Relaxed point defects in P3NO6 (P-62c)

Each is one defect in a periodic cell, named by the atoms that it adds and removes. Nearby atoms may have rearranged, and its site needn't be the most stable one. Unless it was free, the lattice is the bulk crystal's, which may come from another functional.

One interstitial H atom (HN12O72P36, charge +1), loosely relaxed in r2SCAN:
121
Lattice="0 0 -10.0419 0 -12.5094 0 -10.8335 -6.2547 0" pbc="T T T"
O -9.424 -16.146 -9.985
O -5.755 -14.96 -10.031
O -2.151 -8.715 -10.027
H -9.164 -6.253 -10.023
O -9.095 -5.883 -8.908
P -8.845 -16.938 -8.774
N -7.2 -16.648 -8.794
P -6.709 -15.003 -8.777
O -7.881 -14.17 -8.773
O -5.4 -12.288 -8.777
P -9.648 -11.681 -8.776
P -2.387 -11.646 -8.78
O -8.326 -11.122 -8.791
O -1.065 -11.081 -8.769
P -5.22 -10.863 -8.782
N -3.577 -10.434 -8.788
P -10.361 -8.864 -8.776
P -3.135 -8.791 -8.78
O -4.295 -7.944 -8.793
O -1.858 -6.038 -8.777
P -6.029 -5.394 -8.792
O -4.701 -4.855 -8.792
P -1.671 -4.615 -8.775
O -0.609 -1.666 -8.804
N -0.012 -4.214 -8.738
O -9.331 -8.75 -7.581
O -6.492 -6.267 -7.555
O -5.76 -14.969 -7.52
O -10.073 -12.571 -7.541
O -2.819 -12.524 -7.532
O -5.775 -10.041 -7.542
O -2.177 -8.728 -7.517
O -2.209 -3.78 -7.542
O -9.35 -16.324 -7.45
P -5.232 -14.156 -6.257
O -8.313 -13.967 -6.26
P -9.632 -13.399 -6.264
P -2.386 -13.388 -6.275
O -5.417 -12.732 -6.268
O -0.666 -10.872 -6.259
O -7.894 -10.846 -6.291
P -6.739 -9.992 -6.283
N -7.196 -8.347 -6.266
P -8.838 -7.934 -6.308
P -1.645 -7.914 -6.265
O -4.687 -7.642 -6.292
P -6.022 -7.118 -6.282
O -9.026 -6.507 -6.339
O -1.801 -6.487 -6.273
O -4.318 -4.569 -6.273
P -3.16 -3.72 -6.271
N -3.592 -2.076 -6.253
O -1.072 -1.462 -6.293
P -10.377 -16.235 -6.211
N -10.829 -14.61 -6.245
O -9.414 -8.729 -5.066
O -9.42 -16.287 -4.955
O -5.775 -14.972 -5.01
O -10.056 -12.504 -5.028
O -2.793 -12.509 -5.021
O -5.771 -10.059 -5.031
O -2.18 -8.715 -5.007
O -6.472 -6.242 -5.038
O -2.183 -3.799 -5.026
P -6.738 -15.034 -3.754
O -5.411 -12.294 -3.764
P -9.63 -11.624 -3.782
P -2.387 -11.637 -3.762
O -8.311 -11.056 -3.778
P -5.229 -10.87 -3.78
N -10.826 -10.414 -3.791
N -3.59 -10.437 -3.782
P -10.378 -8.788 -3.817
P -3.161 -8.793 -3.765
O -4.321 -7.946 -3.772
O -1.796 -6.026 -3.761
P -6.023 -5.397 -3.772
O -4.688 -4.87 -3.753
P -1.643 -4.599 -3.77
N -7.198 -4.168 -3.767
O -0.668 -1.643 -3.769
P -8.84 -17.095 -3.723
O -7.892 -14.179 -3.747
O -1.074 -11.052 -3.738
O -9.03 -6.012 -3.704
O -9.358 -8.706 -2.573
O -5.772 -14.979 -2.497
O -10.069 -12.468 -2.515
O -2.816 -12.509 -2.51
O -5.762 -10.054 -2.521
O -2.217 -8.731 -2.491
O -6.488 -6.28 -2.523
O -2.172 -3.787 -2.516
O -9.326 -16.289 -2.439
P -10.364 -16.163 -1.255
P -5.221 -14.16 -1.256
P -2.385 -13.38 -1.257
P -9.649 -13.346 -1.27
O -5.399 -12.735 -1.256
O -7.879 -10.856 -1.265
P -6.71 -10.021 -1.262
N -0.013 -8.304 -1.304
P -8.845 -8.081 -1.256
P -1.671 -7.898 -1.259
P -6.028 -7.123 -1.265
O -1.857 -6.475 -1.257
O -4.295 -4.57 -1.251
P -3.135 -3.723 -1.256
O -1.063 -1.435 -1.259
O -8.329 -13.91 -1.247
O -0.615 -10.849 -1.225
N -7.2 -8.376 -1.244
O -4.699 -7.661 -1.248
N -3.578 -2.081 -1.248
O -9.092 -6.629 -1.122
O -10.108 -12.507 -0.007
O -2.806 -12.509 0
O -5.753 -10.066 -0.009
O -9.412 -8.874 -0.037
O -6.502 -6.242 -0.018
O -2.158 -3.799 -0.005

One interstitial H atom (HN12O72P36, charge -1), loosely relaxed in r2SCAN:
121
Lattice="0 0 -10.0419 0 -12.5094 0 -10.8335 -6.2547 0" pbc="T T T"
O -5.811 -14.913 -10.021
O -6.192 -6.225 -10.017
O -2.342 -4.054 -10.008
O -9.711 -16.035 -9.905
H -9.112 -6.124 -9.927
O -9.163 -5.764 -8.898
P -8.922 -16.802 -8.761
N -7.455 -16.352 -8.844
P -6.876 -14.874 -8.793
O -7.776 -13.754 -8.773
O -5.338 -12.347 -8.792
P -2.374 -11.731 -8.789
P -9.546 -11.515 -8.762
O -8.146 -11.15 -8.805
O -1.065 -11.142 -8.768
P -5.218 -10.918 -8.795
N -3.555 -10.526 -8.8
P -10.34 -8.859 -8.763
P -3.149 -8.896 -8.793
O -4.385 -8.168 -8.796
O -1.487 -6.194 -8.791
O -3.86 -5.755 -8.787
P -5.447 -5.282 -8.792
P -2.44 -5.116 -8.785
O -0.56 -1.616 -8.814
N -10.637 -10.378 -8.669
O -9.254 -8.545 -7.588
O -6.175 -6.196 -7.567
O -2.365 -4.056 -7.562
O -5.847 -14.957 -7.53
O -2.809 -12.603 -7.54
O -9.976 -12.509 -7.536
O -5.752 -10.109 -7.542
O -2.199 -8.751 -7.534
O -9.496 -16.304 -7.394
P -5.288 -14.181 -6.297
P -2.416 -13.481 -6.285
P -9.638 -13.36 -6.296
O -5.395 -12.747 -6.269
O -7.922 -10.738 -6.287
P -6.73 -9.937 -6.306
N -7.111 -8.283 -6.303
P -1.703 -7.913 -6.274
P -8.754 -7.818 -6.323
P -5.891 -7.079 -6.312
O -1.973 -6.501 -6.273
O -8.88 -6.38 -6.281
O -4.46 -4.578 -6.301
P -3.246 -3.792 -6.275
N -3.636 -2.145 -6.294
O -1.118 -1.59 -6.29
P -10.462 -16.186 -6.173
O -8.369 -14.039 -6.234
O -0.78 -10.792 -6.205
N -0.055 -8.287 -6.237
O -4.59 -7.695 -6.249
O -9.356 -8.613 -5.06
O -5.806 -14.963 -5.01
O -2.821 -12.594 -5.03
O -10.034 -12.463 -5.032
O -5.768 -10.059 -5.045
O -2.199 -8.743 -5.013
O -6.381 -6.246 -5.024
O -2.275 -3.855 -5.022
O -9.525 -16.247 -4.888
N -7.235 -16.67 -3.759
P -6.767 -15.026 -3.754
O -5.468 -12.299 -3.78
P -2.414 -11.713 -3.771
P -9.623 -11.578 -3.792
O -8.311 -10.99 -3.798
P -5.259 -10.879 -3.792
N -3.601 -10.492 -3.79
N -10.822 -10.345 -3.804
P -3.176 -8.842 -3.775
P -10.325 -8.707 -3.819
O -4.335 -7.996 -3.78
O -1.686 -6.027 -3.77
P -6.019 -5.377 -3.762
P -1.62 -4.591 -3.774
O -0.651 -1.603 -3.785
P -8.89 -17.063 -3.686
O -7.911 -14.158 -3.742
O -1.098 -11.142 -3.742
O -9.066 -5.982 -3.682
O -4.709 -4.777 -3.748
O -9.328 -8.615 -2.569
O -5.801 -14.967 -2.5
O -2.84 -12.597 -2.522
O -10.044 -12.402 -2.516
O -5.759 -10.056 -2.533
O -2.229 -8.751 -2.513
O -6.41 -6.264 -2.509
O -2.248 -3.857 -2.506
O -9.368 -16.276 -2.381
O -8.399 -13.961 -1.262
P -2.401 -13.472 -1.268
O -5.361 -12.734 -1.287
O -7.892 -10.794 -1.3
O -0.741 -10.751 -1.288
P -6.707 -9.983 -1.265
N -0.084 -8.208 -1.335
P -1.74 -7.882 -1.276
O -4.619 -7.734 -1.306
O -2.059 -6.48 -1.277
P -3.225 -3.791 -1.255
O -1.094 -1.56 -1.287
P -10.466 -16.089 -1.241
P -5.262 -14.168 -1.233
P -9.666 -13.277 -1.238
N -7.13 -8.332 -1.234
P -8.78 -7.975 -1.241
P -5.912 -7.104 -1.229
O -4.443 -4.572 -1.215
N -3.614 -2.142 -1.231
O -8.952 -6.516 -1.134
O -2.782 -12.587 -0.015
O -10.027 -12.401 -0.021
O -5.736 -10.128 -0.03
O -9.341 -8.738 -0.041
O -2.189 -8.73 -0.001
